Relaxed structures: Fm-3m Au(111) on R-3c InF3(11-20)

6 cells of Au(111) on 1 of InF3(11-20), with [10-1] along [1-10-1]; the film is strained by +0.9% and −1.9% in the plane and +0.7% along its normal. The learned potential PET-MAD placed the film on the substrate, for up to three pairs of terminations. DFT then relaxed up to 6 Å on each side of the interface, with the rest of the substrate held and the rest of the film rigid, and the same atoms of each slab alone.

The interface (30 Au, 48 F and 16 In atoms), relaxed in r2SCAN+rVV10:
94
Lattice="5.7461 0 0 1.2503 7.5689 0 0 0 48" pbc="T T F"
F 3.531 0.507 7.421
F 2.766 3.134 7.537
F 3.808 5.659 8.588
In 4.289 7.566 9.211
In 3.325 3.781 9.265
F 3.218 1.873 10.121
F 1.592 4.412 10.188
F 6.029 6.965 10.153
F 4.576 4.265 10.847
F 3.035 7.103 10.799
F 0.32 1.905 11.045
In 0.036 0.006 11.843
In 6.333 3.791 11.873
F 6.683 5.687 12.636
F 3.984 0.559 12.743
F 2.4 3.23 12.736
F 1.115 0.6 13.498
F 5.269 3.182 13.527
F 3.811 5.677 13.613
In 2.873 0 14.418
In 3.498 3.784 14.418
F 3.186 1.892 15.224
F 1.705 4.384 15.286
F 5.916 6.969 15.286
F 4.579 4.384 16.092
F 3.043 6.969 16.092
F 0.313 1.892 16.154
In 0 0 16.959
In 0.625 3.784 16.959
F 3.953 0.6 17.828
F 2.418 3.185 17.828
F 0.938 5.677 17.765
F 1.08 0.6 18.633
F 5.291 3.185 18.633
F 3.811 5.677 18.695
In 2.873 0 19.501
In 3.498 3.784 19.501
F 3.186 1.892 20.306
F 1.705 4.384 20.369
F 5.916 6.969 20.369
F 0.313 1.892 21.237
F 4.579 4.384 21.174
F 3.043 6.969 21.174
In 0 0 22.042
In 0.625 3.784 22.042
F 0.957 5.669 22.824
F 2.442 3.217 22.877
F 4.019 0.573 23.052
F 1.147 0.552 23.696
F 5.325 3.206 23.747
F 3.904 5.707 23.889
In 3.512 3.798 24.552
In 2.878 0.024 24.735
F 1.712 4.485 25.331
F 3.057 1.979 25.403
F 5.896 7.069 25.664
F 4.518 4.337 26.32
F 5.946 1.923 26.37
F 2.952 7.069 26.389
In 0.656 3.825 26.953
In 5.717 0.113 27.402
F 6.547 5.652 27.886
F 3.871 0.721 28.033
F 2.208 3.168 28.025
Au 0.828 0.627 30.054
Au 3.692 0.661 30.341
Au 5.142 3.181 30.256
Au 3.61 5.7 30.307
Au 2.255 3.178 30.374
Au 6.472 5.7 30.423
Au 0.776 2.315 32.666
Au 3.653 2.334 32.691
Au 2.149 4.859 32.726
Au 5.01 4.86 32.703
Au 3.494 7.408 32.658
Au 6.384 7.407 32.698
Au 2.174 1.489 35.058
Au 5.047 1.489 35.058
Au 0.675 4.012 35.058
Au 3.548 4.012 35.058
Au 2.05 6.535 35.058
Au 4.923 6.535 35.058
Au 0.753 0.641 37.447
Au 3.626 0.641 37.447
Au 2.128 3.164 37.447
Au 5 3.164 37.447
Au 3.502 5.687 37.447
Au 6.375 5.687 37.447
Au 0.709 2.321 39.896
Au 3.582 2.321 39.896
Au 2.083 4.844 39.896
Au 4.956 4.844 39.896
Au 3.458 7.367 39.896
Au 6.331 7.367 39.896

The slab of R-3c InF3(11-20) alone (48 F and 16 In atoms), relaxed in r2SCAN+rVV10:
64
Lattice="5.7461 0 0 1.2503 7.5689 0 0 0 34.56" pbc="T T F"
F 3.531 0.507 6.673
F 2.766 3.134 6.789
F 3.808 5.659 7.84
In 3.325 3.781 8.517
In 4.289 7.566 8.464
F 3.218 1.873 9.374
F 1.592 4.412 9.44
F 6.029 6.965 9.405
F 4.576 4.265 10.099
F 3.035 7.103 10.051
F 0.32 1.905 10.297
In 0.036 0.006 11.095
In 6.333 3.791 11.125
F 6.683 5.687 11.888
F 3.984 0.559 11.995
F 2.4 3.23 11.988
F 1.115 0.6 12.75
F 5.269 3.182 12.779
F 3.811 5.677 12.865
In 2.873 0 13.67
In 3.498 3.784 13.67
F 3.186 1.892 14.476
F 1.705 4.384 14.538
F 5.916 6.969 14.538
F 4.579 4.384 15.344
F 3.043 6.969 15.344
F 0.313 1.892 15.406
In 0 0 16.212
In 0.625 3.784 16.212
F 0.938 5.677 17.017
F 3.953 0.6 17.079
F 2.418 3.185 17.079
F 1.08 0.6 17.885
F 5.291 3.185 17.885
F 3.811 5.677 17.947
In 2.873 0 18.753
In 3.498 3.784 18.753
F 3.186 1.892 19.558
F 1.705 4.384 19.621
F 5.916 6.969 19.621
F 4.579 4.384 20.426
F 3.043 6.969 20.426
F 0.313 1.892 20.489
In 0 0 21.294
In 0.625 3.784 21.294
F 0.942 5.678 22.084
F 3.952 0.572 22.174
F 2.377 3.205 22.26
F 5.248 3.234 22.946
F 1.086 0.573 22.951
F 3.8 5.68 23.166
In 2.849 0.036 23.855
In 3.505 3.777 23.925
F 3.335 1.86 24.698
F 5.893 7.011 24.706
F 1.769 4.359 24.856
F 0.593 1.843 25.246
F 3.133 7.045 25.638
F 4.619 4.199 25.659
In 0.019 0.095 26.292
In 0.639 3.593 26.473
F 6.58 5.796 27.047
F 5.328 1.623 27.516
F 2.066 3.118 27.679

The strained slab of Fm-3m Au(111) alone (30 Au atoms), relaxed in r2SCAN+rVV10:
30
Lattice="5.7461 0 0 1.2503 7.5689 0 0 0 23.04" pbc="T T F"
Au 0.879 0.754 6.758
Au 3.753 0.755 6.758
Au 2.253 3.278 6.758
Au 5.126 3.278 6.758
Au 3.628 5.8 6.757
Au 6.501 5.8 6.757
Au 0.794 2.424 9.16
Au 3.667 2.424 9.16
Au 2.168 4.947 9.16
Au 5.042 4.947 9.16
Au 3.543 7.47 9.16
Au 6.416 7.47 9.16
Au 2.224 1.563 11.526
Au 5.097 1.563 11.526
Au 0.726 4.086 11.526
Au 3.599 4.086 11.526
Au 2.1 6.609 11.526
Au 4.973 6.609 11.526
Au 0.803 0.715 13.915
Au 3.676 0.715 13.915
Au 2.178 3.238 13.915
Au 5.051 3.238 13.915
Au 3.552 5.761 13.915
Au 6.425 5.761 13.915
Au 0.759 2.396 16.364
Au 3.632 2.396 16.364
Au 2.133 4.918 16.364
Au 5.006 4.918 16.364
Au 3.508 7.441 16.364
Au 6.381 7.441 16.364
